Relaxed structures from a DFT study of interstitial H in amorphous In-Ga oxide (In:Ga = 3:1)

They can include metastable forms and reference structures, such as a clean host or a free molecule. Learned potentials proposed many of the starting structures, and made any amorphous part.

A periodic cell (Ga18HIn54O108, charge -1), relaxed in HSE06:
181
Lattice="13.2593 0 0 0 13.2593 0 0 0 13.2593" pbc="T T T"
O 10.01 12.511 0.044
O 1.564 7.702 0.098
In 4.454 10.55 0.203
O 2.07 2.35 0.273
In 4.393 1.248 0.361
Ga 5.405 4.593 0.367
O 0.186 0.007 0.535
In 8.561 10.693 0.465
H 5.368 11.982 0.463
In 3.456 7.095 0.573
O 0.248 4.764 0.806
O 5.383 6.353 0.838
O 11.465 6.854 0.835
In 11.635 11.454 0.823
Ga 1.958 4.046 0.92
O 7.233 4.156 0.918
Ga 1.492 11.98 1.078
O 10.159 4.532 1.201
O 8.75 6.76 1.245
O 10.327 9.789 1.17
In 6.848 7.698 1.275
O 3.046 13.159 1.251
O 4.796 3.135 1.37
O 11.696 2.102 1.532
O 0.15 10.651 1.506
O 5.843 0.608 1.708
O 8.68 1.163 1.802
In 6.929 2.337 2.068
Ga 8.454 5.057 2.095
In 12.052 5.192 2.314
In 10.398 8.049 2.299
O 4.411 10.492 2.297
O 7.807 11.286 2.307
In 12.862 0.653 2.469
O 2.57 4.582 2.57
O 3.208 7.38 2.639
In 5.814 12 2.707
In 10.178 2.492 2.849
O 11.212 12.537 2.789
Ga 2.847 0.228 3.044
O 6.21 8.408 3.046
O 1.254 12.503 2.985
In 8.927 12.771 3.145
O 8.446 3.545 3.203
O 0.241 6.422 3.268
Ga 2.029 6.165 3.37
In 4.09 3.34 3.46
O 2.596 1.922 3.616
O 10.75 6.378 3.598
In 4.122 8.972 3.637
In 0.14 10.441 3.593
O 11.637 3.749 3.747
O 11.692 9.07 3.715
O 7.686 5.918 3.772
O 6.085 2.486 3.957
O 4.281 12.93 4.035
O 8.844 8.307 4.223
O 1.909 9.499 4.219
O 9.873 1.08 4.409
O 5.069 4.924 4.374
O 7.007 12.774 4.371
O 12.623 1.13 4.456
Ga 7.008 7.613 4.505
Ga 11.325 12.968 4.847
In 6.979 4.168 4.926
In 12.411 6.987 4.944
In 10.148 9.759 4.904
O 9.606 11.753 4.946
Ga 12.59 2.919 5.061
O 12.592 11.584 5.146
O 2.441 6.104 5.166
In 9.338 6.204 5.223
O 4.576 10.3 5.184
O 1.091 3.268 5.334
O 5.186 7.691 5.301
In 5.787 0.962 5.39
Ga 4.266 6.114 5.475
Ga 2.354 1.965 5.643
In 3.445 11.914 5.683
O 4.186 2.304 5.764
O 2.028 0.195 5.927
O 8.854 4.14 5.933
Ga 1.635 9.104 5.984
O 13.167 8.536 6.063
In 9.456 2.098 6.152
O 12.926 5.353 6.218
In 7.787 11.962 6.16
O 7.55 6.835 6.295
O 10.822 6.946 6.44
O 11.439 2.903 6.512
O 7.661 0.815 6.665
In 1.584 4.805 6.743
O 1.894 10.868 6.744
O 11.361 0.06 6.766
O 7.218 10.042 6.794
In 0.389 12.532 6.782
O 5.089 12.733 6.77
O 6.456 3.431 6.891
In 5.174 9.334 6.87
O 10.333 9.83 6.918
O 4.057 5.372 7.146
O 2.988 8.463 7.087
O 2.398 2.921 7.524
In 4.52 3.369 7.613
In 11.435 4.964 7.568
In 11.801 8.538 7.776
In 10.906 11.658 8.01
Ga 7.123 6.971 8.086
O 8.798 11.936 8.119
In 11.712 1.636 8.337
O 9.531 2.04 8.251
In 7.952 3.792 8.269
O 12.93 11.31 8.31
O 5.5 7.887 8.372
In 8.584 9.78 8.415
O 0.385 0.751 8.469
O 9.598 4.955 8.533
O 1.664 5.837 8.549
In 3.458 6.921 8.482
O 4.392 10.546 8.504
Ga 4.694 12.397 8.514
O 0.422 8.736 8.684
In 2.148 9.961 8.664
In 8.083 0.663 8.856
O 12.227 3.567 8.977
O 6.851 5.443 9.089
O 11.705 6.683 9.074
O 8.489 7.767 9.123
O 3.094 12.995 9.134
In 2.192 1.64 9.214
O 10.668 9.764 9.338
O 4.317 2.549 9.522
O 6.033 13.245 9.536
In 0.423 7.022 9.73
O 11.269 13.101 9.694
O 7.228 2.522 9.835
O 2.966 8.459 10.024
O 7.075 10.008 10.011
O 4.118 5.799 10.112
In 9.863 6.215 10.083
In 13.239 12.281 10.15
In 4.996 9.105 10.331
O 1.611 10.845 10.47
Ga 5.557 1.65 10.598
O 1.654 3.042 10.637
Ga 5.874 5.842 10.612
O 8.455 13.135 10.748
In 12.982 3.928 10.79
In 2.833 4.604 11.048
In 6.742 11.814 10.99
O 6.228 7.543 11.124
O 1.286 0.295 11.204
O 0.906 5.627 11.229
O 4.759 11.034 11.228
In 10.213 12.181 11.241
In 3.026 12.322 11.2
In 8.046 8.565 11.32
In 11.264 9.284 11.289
O 13.052 8.236 11.486
O 4.198 0.747 11.659
O 8.763 5.331 11.719
O 9.968 7.589 11.704
O 9.36 10.263 11.686
In 7.742 3.505 11.822
O 5.822 4.46 11.815
O 12.069 11.219 11.793
In 1.837 9.212 11.925
O 12.576 2.271 11.97
O 11.469 5.02 11.982
O 6.501 1.802 12.32
O 9.343 2.311 12.346
Ga 0.798 1.389 12.61
O 3.962 8.749 12.629
In 13.179 6.553 12.907
O 7.275 12.12 12.905
In 8.289 0.635 12.986
Ga 10.033 6.034 13.023
O 2.383 11.057 12.983
In 11.065 3.103 13.08
O 3.229 5 13.086
O 7.241 9.143 13.193

A periodic cell (Ga18HIn54O108, charge -1), relaxed in r2SCAN:
181
Lattice="13.2593 0 0 0 13.2593 0 0 0 13.2593" pbc="T T T"
O 1.613 7.736 0.133
In 4.884 10.496 0.057
O 9.759 12.443 0.114
O 2.072 2.312 0.303
O 0.171 0.015 0.432
In 4.314 1.262 0.404
Ga 5.367 4.537 0.373
In 3.51 7.081 0.517
In 8.483 10.63 0.462
O 0.261 4.751 0.757
O 5.403 6.298 0.843
O 11.471 6.816 0.825
In 11.598 11.462 0.838
Ga 1.968 4.031 0.93
O 7.218 4.139 0.92
Ga 1.497 12.003 1.002
O 10.315 9.733 1.074
O 10.131 4.508 1.175
O 8.759 6.761 1.241
In 6.848 7.643 1.308
O 3.139 13.074 1.343
O 4.79 3.086 1.433
O 0.171 10.611 1.403
O 6.053 0.537 1.467
O 11.7 2.164 1.509
O 8.692 1.18 1.854
In 6.929 2.352 2.115
Ga 8.442 5.054 2.096
O 4.688 10.589 2.074
In 12.069 5.159 2.286
In 10.419 8.047 2.293
O 7.856 11.29 2.319
In 12.873 0.732 2.416
O 2.56 4.574 2.589
O 3.29 7.4 2.594
O 11.228 12.546 2.738
In 5.932 12.11 2.821
In 10.175 2.507 2.857
O 1.081 12.563 2.851
O 6.235 8.459 3.045
Ga 2.848 0.043 3.166
O 8.453 3.58 3.242
O 0.257 6.442 3.199
In 9.026 12.764 3.151
Ga 2.057 6.22 3.328
In 4.024 3.27 3.541
In 4.16 9.069 3.529
In 0.207 10.492 3.528
O 2.516 1.798 3.624
O 10.762 6.369 3.585
O 11.735 9.088 3.673
O 11.635 3.761 3.759
O 7.672 5.955 3.755
H 2.693 11.691 3.943
O 6.09 2.512 3.977
O 4.554 13.215 4.017
O 1.916 9.364 4.142
O 8.868 8.319 4.239
O 5.038 4.939 4.341
O 9.934 1.09 4.427
O 7.167 12.86 4.408
O 12.657 1.145 4.465
Ga 7.015 7.653 4.522
In 6.949 4.218 4.938
In 12.444 7.004 4.909
In 10.219 9.764 4.915
Ga 11.379 12.993 4.882
O 9.681 11.76 4.981
Ga 12.596 2.934 5.073
O 2.419 6.174 5.138
O 4.74 10.353 5.072
O 12.625 11.581 5.138
In 9.349 6.208 5.218
O 1.105 3.3 5.315
O 5.201 7.71 5.29
Ga 4.247 6.15 5.434
In 5.838 1.043 5.466
Ga 2.314 1.956 5.64
In 3.491 11.943 5.571
O 4.131 2.39 5.727
Ga 1.656 9.084 5.938
O 8.819 4.138 5.976
O 2.085 0.226 6.098
O 13.173 8.552 6.06
In 9.462 2.081 6.176
O 12.927 5.354 6.177
In 7.824 11.958 6.188
O 7.547 6.81 6.297
O 10.835 6.963 6.439
O 11.435 2.918 6.522
O 7.689 0.815 6.729
In 1.592 4.827 6.733
O 1.924 10.845 6.709
O 11.356 0.064 6.797
In 5.168 9.341 6.831
O 7.24 10.021 6.785
In 0.422 12.496 6.803
O 5.11 12.732 6.751
O 6.415 3.338 6.878
O 10.332 9.831 6.945
O 3.021 8.464 7.048
O 4.014 5.373 7.104
O 2.36 2.93 7.571
In 4.476 3.383 7.632
In 11.447 4.99 7.565
In 11.809 8.527 7.797
In 10.887 11.659 8.046
Ga 7.119 6.949 8.094
In 7.947 3.775 8.243
O 8.765 11.925 8.21
O 9.539 2.037 8.304
O 12.92 11.286 8.333
In 11.706 1.657 8.359
O 5.492 7.874 8.358
In 8.594 9.725 8.418
O 0.34 0.721 8.511
O 9.601 4.944 8.543
In 3.446 6.919 8.46
O 4.388 10.536 8.504
Ga 4.652 12.393 8.475
O 1.652 5.826 8.567
O 0.431 8.732 8.681
In 2.129 9.983 8.652
In 8.065 0.671 8.921
O 12.273 3.591 8.964
O 6.795 5.391 9.042
O 11.732 6.672 9.098
O 8.494 7.712 9.143
O 3.066 12.97 9.14
In 2.138 1.62 9.238
O 10.661 9.745 9.381
O 5.98 13.245 9.525
O 4.254 2.598 9.588
O 11.202 13.099 9.738
O 7.19 2.506 9.828
In 0.457 7.05 9.779
O 2.923 8.45 10.008
O 7.016 9.917 9.969
O 4.109 5.804 10.11
In 9.926 6.132 10.147
In 13.191 12.289 10.176
In 4.968 9.019 10.314
O 1.564 10.839 10.495
Ga 5.491 1.629 10.61
Ga 5.872 5.769 10.604
O 1.611 2.997 10.729
In 12.963 3.967 10.812
In 6.726 11.739 10.89
O 8.311 13.121 10.89
In 2.87 4.532 11.024
O 6.22 7.464 11.13
O 1.274 0.315 11.164
O 4.747 10.996 11.248
In 2.995 12.301 11.217
O 0.931 5.638 11.27
In 8.012 8.496 11.306
In 10.132 12.238 11.309
In 11.21 9.293 11.362
O 13.039 8.27 11.532
O 4.145 0.718 11.689
O 8.69 5.312 11.742
O 9.936 7.577 11.746
O 9.233 10.271 11.67
In 7.718 3.445 11.833
O 5.773 4.39 11.809
O 12.51 2.261 11.931
O 11.356 4.993 11.896
O 11.973 11.259 11.86
In 1.883 9.264 11.981
O 6.4 1.791 12.308
O 9.212 2.142 12.412
Ga 0.78 1.431 12.553
O 4.034 8.73 12.563
In 13.22 6.601 12.941
In 10.939 3.024 13.024
Ga 10.009 6.008 13.036
O 2.529 11.078 12.999
O 6.801 11.85 12.96
O 3.265 4.95 13.089
In 7.94 0.501 13.151
O 7.064 9.131 13.188

A periodic cell (Ga18HIn54O108, charge -1), relaxed in HSE06:
181
Lattice="13.2593 0 0 0 13.2593 0 0 0 13.2593" pbc="T T T"
O 1.61 7.734 0.092
In 4.844 10.504 0.059
O 9.756 12.432 0.099
O 2.073 2.341 0.283
O 0.18 0.026 0.429
In 4.317 1.275 0.401
Ga 5.4 4.55 0.38
In 3.499 7.091 0.536
In 8.476 10.633 0.458
O 0.274 4.788 0.786
O 5.395 6.311 0.842
O 11.468 6.824 0.824
In 11.572 11.42 0.837
Ga 1.972 4.049 0.934
O 7.22 4.138 0.949
Ga 1.492 12.019 1.004
O 10.284 9.73 1.103
O 10.141 4.518 1.183
O 8.755 6.753 1.249
In 6.853 7.639 1.306
O 3.143 13.095 1.339
O 4.789 3.099 1.415
O 0.157 10.637 1.42
O 6.054 0.561 1.453
O 11.67 2.142 1.513
O 8.688 1.169 1.863
In 6.943 2.353 2.119
Ga 8.458 5.049 2.101
O 4.718 10.586 2.071
In 12.068 5.171 2.292
In 10.428 8.042 2.296
O 7.854 11.317 2.301
In 12.832 0.695 2.396
O 2.579 4.581 2.589
O 3.263 7.418 2.601
O 11.209 12.526 2.72
In 5.943 12.131 2.789
O 1.089 12.589 2.837
In 10.18 2.498 2.877
O 6.225 8.422 3.046
Ga 2.849 0.064 3.159
O 8.466 3.57 3.239
O 0.259 6.423 3.236
In 9.029 12.761 3.152
Ga 2.06 6.209 3.346
In 4.047 3.281 3.532
In 4.169 9.067 3.525
In 0.201 10.494 3.53
O 2.564 1.816 3.646
O 10.771 6.381 3.594
O 11.65 3.759 3.747
O 11.716 9.11 3.668
O 7.683 5.938 3.773
H 2.663 11.702 3.949
O 6.098 2.503 3.975
O 4.559 13.19 3.994
O 1.897 9.379 4.152
O 8.859 8.316 4.251
O 9.924 1.083 4.444
O 12.625 1.141 4.428
O 5.049 4.923 4.368
O 7.166 12.838 4.407
Ga 7.012 7.633 4.527
In 6.96 4.201 4.94
In 12.447 6.973 4.933
In 10.207 9.754 4.913
Ga 11.382 12.986 4.892
O 9.687 11.751 4.973
Ga 12.597 2.915 5.061
O 2.435 6.14 5.149
O 4.689 10.325 5.087
O 12.648 11.596 5.128
In 9.345 6.215 5.219
O 1.095 3.281 5.339
O 5.206 7.697 5.301
In 5.823 1.003 5.439
Ga 4.258 6.137 5.456
In 3.465 11.937 5.558
Ga 2.335 1.961 5.651
O 4.161 2.366 5.749
Ga 1.646 9.093 5.944
O 8.832 4.137 5.96
O 2.071 0.231 6.091
O 13.169 8.529 6.062
In 9.452 2.097 6.173
O 12.933 5.354 6.223
In 7.85 11.968 6.183
O 7.558 6.822 6.305
O 10.835 6.939 6.435
O 11.438 2.903 6.512
O 7.669 0.815 6.724
In 1.593 4.818 6.749
O 1.918 10.842 6.73
O 5.063 12.73 6.739
O 11.397 0.036 6.804
In 5.16 9.345 6.831
O 7.228 10.056 6.8
In 0.426 12.5 6.813
O 6.43 3.402 6.889
O 10.344 9.826 6.936
O 4.02 5.375 7.126
O 3.002 8.463 7.061
O 2.377 2.943 7.563
In 4.492 3.379 7.624
In 11.439 4.966 7.573
In 11.798 8.51 7.779
Ga 7.112 6.959 8.093
In 10.91 11.644 8.058
O 8.797 11.931 8.184
In 11.713 1.643 8.342
O 9.549 2.008 8.281
In 7.94 3.786 8.254
O 5.487 7.883 8.346
In 8.591 9.745 8.411
O 12.939 11.306 8.352
O 0.35 0.738 8.518
O 9.599 4.93 8.547
In 3.44 6.922 8.467
O 4.391 10.535 8.508
Ga 4.644 12.394 8.467
O 1.646 5.848 8.572
O 0.407 8.73 8.685
In 2.111 9.968 8.659
In 8.075 0.663 8.909
O 12.238 3.573 8.976
O 6.817 5.416 9.068
O 11.7 6.67 9.09
O 8.485 7.737 9.132
In 2.156 1.634 9.227
O 3.074 12.979 9.157
O 10.655 9.747 9.364
O 4.287 2.528 9.53
O 5.991 13.224 9.517
O 7.219 2.501 9.812
In 0.413 7.045 9.766
O 11.216 13.079 9.75
O 2.945 8.463 10.011
O 7.032 9.942 9.973
O 4.103 5.781 10.101
In 9.881 6.155 10.123
In 13.201 12.3 10.185
In 4.981 9.053 10.274
O 1.574 10.837 10.501
Ga 5.496 1.601 10.596
Ga 5.86 5.788 10.61
O 1.62 3.035 10.683
In 12.943 3.946 10.81
In 6.722 11.751 10.901
O 8.326 13.105 10.866
In 2.798 4.612 11.043
O 6.208 7.496 11.101
O 1.277 0.319 11.171
In 2.996 12.309 11.215
O 0.876 5.64 11.257
In 8.005 8.514 11.308
In 11.208 9.282 11.33
O 4.749 10.994 11.26
In 10.133 12.218 11.306
O 13.016 8.255 11.519
O 4.164 0.702 11.703
O 8.714 5.289 11.729
O 9.922 7.569 11.726
O 9.248 10.257 11.675
In 7.726 3.433 11.8
O 5.812 4.42 11.824
O 11.368 4.967 11.931
O 11.962 11.237 11.865
O 12.523 2.276 11.961
In 1.907 9.265 11.972
O 6.423 1.784 12.274
O 9.208 2.152 12.432
Ga 0.785 1.432 12.563
O 4.022 8.736 12.598
In 13.209 6.609 12.938
In 10.936 3.024 13.037
Ga 10.018 5.995 13.027
O 2.526 11.09 13.001
O 6.813 11.858 12.956
In 7.954 0.505 13.147
O 3.239 4.988 13.085
O 7.093 9.116 13.194

A periodic cell (Ga18HIn54O108, charge -1), relaxed in r2SCAN:
181
Lattice="13.2593 0 0 0 13.2593 0 0 0 13.2593" pbc="T T T"
O 7.115 9.151 0.003
In 4.609 1.286 0.116
In 4.434 9.774 0.158
Ga 5.391 4.53 0.455
In 8.541 10.679 0.527
In 3.494 7.112 0.567
O 1.492 2.31 0.672
O 0.18 13.175 0.672
O 11.472 6.897 0.815
O 0.211 4.835 0.864
H 6.366 12.956 0.948
O 3.12 13.232 0.869
Ga 1.879 4.074 1.018
O 7.24 4.226 1.014
O 5.348 6.261 1.022
In 11.664 11.66 0.975
Ga 1.494 11.795 1.028
O 10.389 9.813 1.107
O 10.165 4.557 1.161
O 8.768 6.785 1.276
In 6.837 7.616 1.317
O 11.818 2.123 1.489
O 4.803 3.025 1.451
O 0.097 10.533 1.465
O 5.873 0.202 1.674
O 8.739 1.041 1.885
In 6.994 2.255 1.962
Ga 8.502 5.043 2.142
O 4.431 10.532 2.109
In 11.986 5.249 2.322
In 10.415 8.107 2.285
In 0.354 1.342 2.365
O 7.87 11.109 2.452
O 3.124 7.333 2.634
Ga 3.091 0.074 2.71
O 2.482 4.501 2.698
In 10.262 2.354 2.824
O 1.625 12.197 2.875
O 11.089 12.432 2.886
In 5.895 11.668 3.023
O 6.193 8.472 3.053
O 8.526 3.489 3.21
O 2.395 1.687 3.34
O 0.192 6.455 3.315
In 8.964 12.661 3.285
Ga 1.968 6.14 3.415
In 4.03 3.232 3.455
In 4.077 8.949 3.534
In 0.197 10.41 3.548
O 10.679 6.409 3.568
O 11.55 3.784 3.724
O 7.641 5.897 3.756
O 11.712 9.03 3.809
O 6.115 2.374 3.86
O 4.353 12.953 3.952
O 12.746 1.282 4.271
O 8.799 8.288 4.265
O 1.956 9.431 4.251
O 5.036 4.847 4.385
O 7.032 12.721 4.447
O 9.957 1.029 4.453
Ga 6.985 7.617 4.505
Ga 11.563 13.089 4.651
In 6.976 4.087 4.844
In 12.33 7.012 4.987
In 10.115 9.719 4.975
O 4.694 10.359 5.002
Ga 12.553 3.114 5.077
O 1.125 3.317 5.078
O 12.698 11.617 5.06
O 9.546 11.671 5.134
O 2.414 6.155 5.203
In 9.287 6.152 5.208
O 5.137 7.684 5.25
In 5.809 0.971 5.4
Ga 2.195 1.89 5.483
O 4.029 2.294 5.463
Ga 4.256 6.086 5.456
In 3.365 11.892 5.503
O 1.978 0.156 5.93
O 8.778 4.097 5.986
Ga 1.659 9.008 6.009
O 12.813 5.14 6.061
In 9.408 2.05 6.155
O 13.203 8.445 6.221
O 7.492 6.793 6.282
In 7.753 11.911 6.262
O 10.765 6.833 6.439
O 11.389 2.854 6.505
In 1.521 4.771 6.647
O 11.513 0.084 6.674
O 7.644 0.773 6.683
O 1.931 10.813 6.725
O 4.938 12.757 6.659
O 6.392 3.247 6.814
In 5.162 9.297 6.767
In 0.386 12.422 6.797
O 7.196 9.982 6.871
O 10.354 9.76 7.01
O 4.079 5.353 7.135
O 3.049 8.433 7.107
O 2.262 2.841 7.353
In 4.398 3.31 7.366
In 11.34 4.974 7.546
In 10.851 11.727 7.863
In 11.952 8.776 7.999
Ga 7.13 6.926 8.076
O 8.803 11.923 8.191
In 11.697 1.618 8.326
O 9.44 2.022 8.296
In 7.856 3.718 8.287
O 5.496 7.841 8.324
O 12.822 11.138 8.254
O 1.602 5.855 8.394
Ga 4.675 12.417 8.423
O 0.372 0.593 8.534
In 3.447 6.836 8.548
In 8.602 9.767 8.523
O 4.442 10.521 8.456
O 9.524 4.907 8.581
In 2.282 9.942 8.666
In 8.027 0.61 8.937
O 12.234 3.561 8.91
O 0.577 8.7 8.888
O 4.286 2.083 9.008
O 11.682 6.71 9.038
In 2.187 1.52 9.086
O 6.794 5.396 9.072
O 8.435 7.735 9.179
O 3.083 12.823 9.219
O 6.155 12.984 9.313
O 10.629 9.813 9.499
O 11.236 13.086 9.614
In 0.396 6.864 9.732
O 7.043 2.456 10.019
O 4.085 5.609 10.119
In 9.864 6.205 10.108
O 3.084 8.458 10.114
In 5.13 9.145 10.089
O 7.082 10.08 10.094
In 13.23 12.238 10.113
O 1.606 10.85 10.427
Ga 5.301 1.772 10.498
O 1.655 2.927 10.508
Ga 5.84 5.835 10.614
In 13.05 3.856 10.726
O 8.405 13.118 10.88
In 10.195 12.085 11.147
In 3.015 4.273 11.233
O 1.004 5.523 11.225
O 6.122 7.556 11.153
In 6.546 11.934 11.152
O 1.367 0.178 11.318
In 3.104 12.199 11.327
In 7.967 8.558 11.386
O 12.926 8.162 11.478
In 11.174 9.288 11.505
O 4.746 10.72 11.516
O 4.896 0.168 11.551
O 4.223 2.634 11.781
O 8.81 5.312 11.754
O 9.897 7.592 11.755
In 1.544 9.217 11.758
O 9.262 10.258 11.772
O 12.101 11.229 11.751
O 12.535 2.16 11.853
O 5.966 4.613 11.941
O 11.552 5.045 11.937
In 7.757 3.508 11.994
O 9.445 2.336 12.298
Ga 0.674 1.251 12.622
In 13.184 6.495 12.857
In 8.483 0.613 13.004
O 6.762 1.87 13.026
O 2.411 10.824 12.986
In 11.153 3.156 13.055
Ga 10.016 6.058 13.056
O 7.156 12.149 13.125
O 3.19 4.959 13.247
O 1.639 7.695 13.158
O 10.035 12.472 13.246

A periodic cell (Ga18HIn54O108, charge -1), relaxed in HSE06:
181
Lattice="13.2593 0 0 0 13.2593 0 0 0 13.2593" pbc="T T T"
In 4.629 1.299 0.118
In 4.364 9.787 0.157
Ga 5.409 4.545 0.458
In 8.543 10.678 0.51
In 3.484 7.118 0.575
O 1.458 2.333 0.701
O 0.176 13.193 0.734
O 11.483 6.909 0.812
O 3.135 0.02 0.871
O 0.241 4.883 0.896
H 6.387 12.971 0.938
Ga 1.887 4.086 1.033
O 7.248 4.246 1.017
O 5.352 6.288 0.978
Ga 1.465 11.793 1.042
In 11.616 11.648 1.059
O 10.177 4.583 1.165
O 10.337 9.856 1.217
O 8.777 6.796 1.282
In 6.847 7.624 1.311
O 11.797 2.153 1.506
O 4.826 3.042 1.462
O 0.061 10.554 1.485
O 5.889 0.205 1.655
O 8.735 1.049 1.888
In 7.01 2.278 1.965
Ga 8.517 5.057 2.142
O 4.462 10.504 2.111
In 11.988 5.243 2.322
In 10.433 8.094 2.277
In 0.329 1.393 2.378
O 7.846 11.154 2.412
O 3.135 7.318 2.642
Ga 3.079 0.078 2.706
O 2.514 4.486 2.71
In 10.258 2.348 2.855
O 1.693 12.119 2.875
O 11.047 12.48 2.902
In 5.889 11.689 2.988
O 6.197 8.438 3.054
O 8.53 3.49 3.185
O 0.212 6.402 3.34
In 8.935 12.677 3.278
O 2.382 1.681 3.352
Ga 1.992 6.118 3.43
In 4.064 3.236 3.461
In 4.09 8.939 3.534
O 10.699 6.415 3.591
In 0.218 10.387 3.558
O 11.558 3.782 3.726
O 7.667 5.895 3.769
O 11.721 9.029 3.785
O 6.144 2.366 3.871
O 4.352 12.948 3.94
O 1.942 9.372 4.231
O 12.711 1.277 4.263
O 8.803 8.283 4.3
O 5.067 4.833 4.412
O 9.928 1.042 4.483
Ga 6.99 7.605 4.51
O 7.015 12.684 4.453
Ga 11.534 13.077 4.673
In 7.009 4.086 4.847
In 10.134 9.733 4.925
In 12.344 6.965 4.976
O 4.637 10.339 5.022
O 12.714 11.625 5.031
Ga 12.53 3.087 5.088
O 1.095 3.295 5.104
O 9.541 11.666 5.084
O 2.445 6.093 5.214
In 9.297 6.192 5.235
O 5.143 7.684 5.259
In 5.8 0.93 5.374
O 4.045 2.293 5.447
Ga 2.208 1.892 5.462
Ga 4.286 6.077 5.478
In 3.352 11.899 5.497
O 1.968 0.162 5.915
O 8.824 4.12 5.935
Ga 1.653 8.998 5.994
O 12.787 5.116 6.1
In 9.373 2.072 6.171
O 13.207 8.401 6.174
O 7.498 6.801 6.292
In 7.799 11.909 6.251
O 11.379 2.819 6.523
O 10.799 6.856 6.475
In 1.503 4.76 6.648
O 11.516 0.025 6.69
O 7.625 0.755 6.674
O 1.921 10.801 6.697
O 4.874 12.791 6.665
O 6.434 3.285 6.832
In 5.131 9.309 6.777
In 0.386 12.438 6.783
O 10.374 9.76 6.946
O 7.162 10.022 6.887
O 3.019 8.421 7.116
O 4.148 5.368 7.164
O 2.303 2.868 7.331
In 4.431 3.32 7.34
In 11.323 4.906 7.573
In 11.833 8.547 7.875
In 10.915 11.639 7.913
Ga 7.101 6.929 8.077
O 8.855 11.908 8.167
In 11.688 1.575 8.325
O 9.399 2.016 8.295
O 5.481 7.861 8.325
O 12.912 11.207 8.286
In 7.826 3.703 8.358
O 1.606 5.861 8.377
Ga 4.661 12.409 8.423
O 0.389 0.642 8.531
In 3.448 6.83 8.549
In 8.569 9.78 8.503
O 4.392 10.523 8.461
O 9.492 4.899 8.567
In 2.188 9.907 8.645
O 0.459 8.68 8.82
In 8.034 0.569 8.924
O 4.296 2.152 9.017
O 12.182 3.511 8.952
In 2.202 1.565 9.055
O 6.794 5.416 9.103
O 11.67 6.623 9.061
O 8.421 7.749 9.153
O 3.103 12.889 9.249
O 6.173 12.939 9.287
O 10.622 9.731 9.388
O 11.243 13.084 9.615
In 0.397 6.87 9.717
O 7.041 2.458 10.047
In 9.808 6.208 10.083
O 3.046 8.458 10.089
In 5.1 9.168 10.087
O 7.074 10.09 10.1
In 0.001 12.268 10.112
O 4.071 5.64 10.155
O 1.63 10.844 10.421
Ga 5.29 1.812 10.511
O 1.664 2.948 10.491
Ga 5.828 5.863 10.633
In 13.046 3.84 10.734
O 8.422 13.117 10.872
O 6.126 7.591 11.129
In 6.542 11.949 11.143
In 3.009 4.283 11.238
O 0.975 5.523 11.202
In 10.221 12.119 11.176
In 3.106 12.216 11.315
O 1.355 0.159 11.369
In 7.977 8.584 11.371
In 11.2 9.283 11.359
O 4.907 0.196 11.54
O 12.943 8.162 11.464
O 4.736 10.738 11.526
O 8.843 5.295 11.749
O 9.907 7.593 11.711
O 12.101 11.211 11.66
O 4.227 2.66 11.805
In 1.544 9.226 11.758
O 9.319 10.259 11.752
O 12.549 2.171 11.89
O 5.987 4.631 11.948
In 7.762 3.517 12.016
O 11.575 5.024 11.988
O 9.438 2.34 12.325
Ga 0.666 1.24 12.662
In 13.191 6.496 12.849
In 8.487 0.615 13.009
O 6.776 1.883 13.047
Ga 10.046 6.06 13.041
O 2.386 10.846 12.992
In 11.143 3.156 13.066
O 1.641 7.699 13.139
O 7.183 12.155 13.095
O 3.176 4.97 13.247
O 7.182 9.129 13.255
O 10.061 12.485 13.253
